Relaxed crystal structures

PtCd3 (I4/mmm), relaxed in r2SCAN:
{"group": "I4/mmm", "cell": {"a": 4.139, "c": 8.625}, "sites": [["Pt", "2a", 0, 0, 0], ["Cd", "2b", 0, 0, 0.5], ["Cd", "4d", 0, 0.5, 0.25]]}

AuCd (Pmma), relaxed in LDA:
{"group": "Pmma", "cell": {"a": 4.715, "b": 3.039, "c": 4.908}, "sites": [["Au", "2f", 0.25, 0.5, 0.8113], ["Cd", "2e", 0.25, 0, 0.307]]}

PtHgCd2 (I4/mmm), relaxed in r2SCAN:
{"group": "I4/mmm", "cell": {"a": 4.197, "c": 8.535}, "sites": [["Pt", "2a", 0, 0, 0], ["Hg", "2b", 0, 0, 0.5], ["Cd", "4d", 0, 0.5, 0.25]]}

PtHgCd2 (P4/mmm), relaxed in r2SCAN:
{"group": "P4/mmm", "cell": {"a": 3.074, "c": 8.301}, "sites": [["Pt", "1a", 0, 0, 0], ["Hg", "1b", 0, 0, 0.5], ["Cd", "2h", 0.5, 0.5, 0.2183]]}

IrCd2Zn3 (R-3m), relaxed in r2SCAN:
{"group": "R-3m", "cell": {"a": 5.121, "c": 12.697}, "sites": [["Ir", "3a", 0, 0, 0], ["Zn", "9d", 0.5, 0, 0.5], ["Cd", "6c", 0, 0, 0.3707]]}

IrCd5 (P-62m), relaxed in r2SCAN:
{"group": "P-62m", "cell": {"a": 5.272, "c": 4.73}, "sites": [["Ir", "1a", 0, 0, 0], ["Cd", "2c", "1/3", "2/3", 0], ["Cd", "3g", 0.3185, 0, 0.5]]}

CuCd (Pm-3m), relaxed in r2SCAN:
{"group": "Pm-3m", "cell": {"a": 3.153}, "sites": [["Cu", "1a", 0, 0, 0], ["Cd", "1b", 0.5, 0.5, 0.5]]}

CuCd (Fd-3m), relaxed in r2SCAN:
{"group": "Fd-3m", "origin": 1, "cell": {"a": 6.332}, "sites": [["Cd", "8a", 0, 0, 0], ["Cu", "8b", 0.5, 0.5, 0.5]]}

PdHgCd2 (I4/mmm), relaxed in r2SCAN:
{"group": "I4/mmm", "cell": {"a": 4.193, "c": 8.588}, "sites": [["Pd", "2a", 0, 0, 0], ["Hg", "2b", 0, 0, 0.5], ["Cd", "4d", 0, 0.5, 0.25]]}

PdHgCd2 (I4/mmm), relaxed in PBE:
{"group": "I4/mmm", "cell": {"a": 4.219, "c": 8.801}, "sites": [["Pd", "2a", 0, 0, 0], ["Hg", "2b", 0, 0, 0.5], ["Cd", "4d", 0, 0.5, 0.25]]}

AuCd (P-6m2), relaxed in r2SCAN:
{"group": "P-6m2", "cell": {"a": 3.139, "c": 4.481}, "sites": [["Au", "1a", 0, 0, 0], ["Cd", "1d", "1/3", "2/3", 0.5]]}
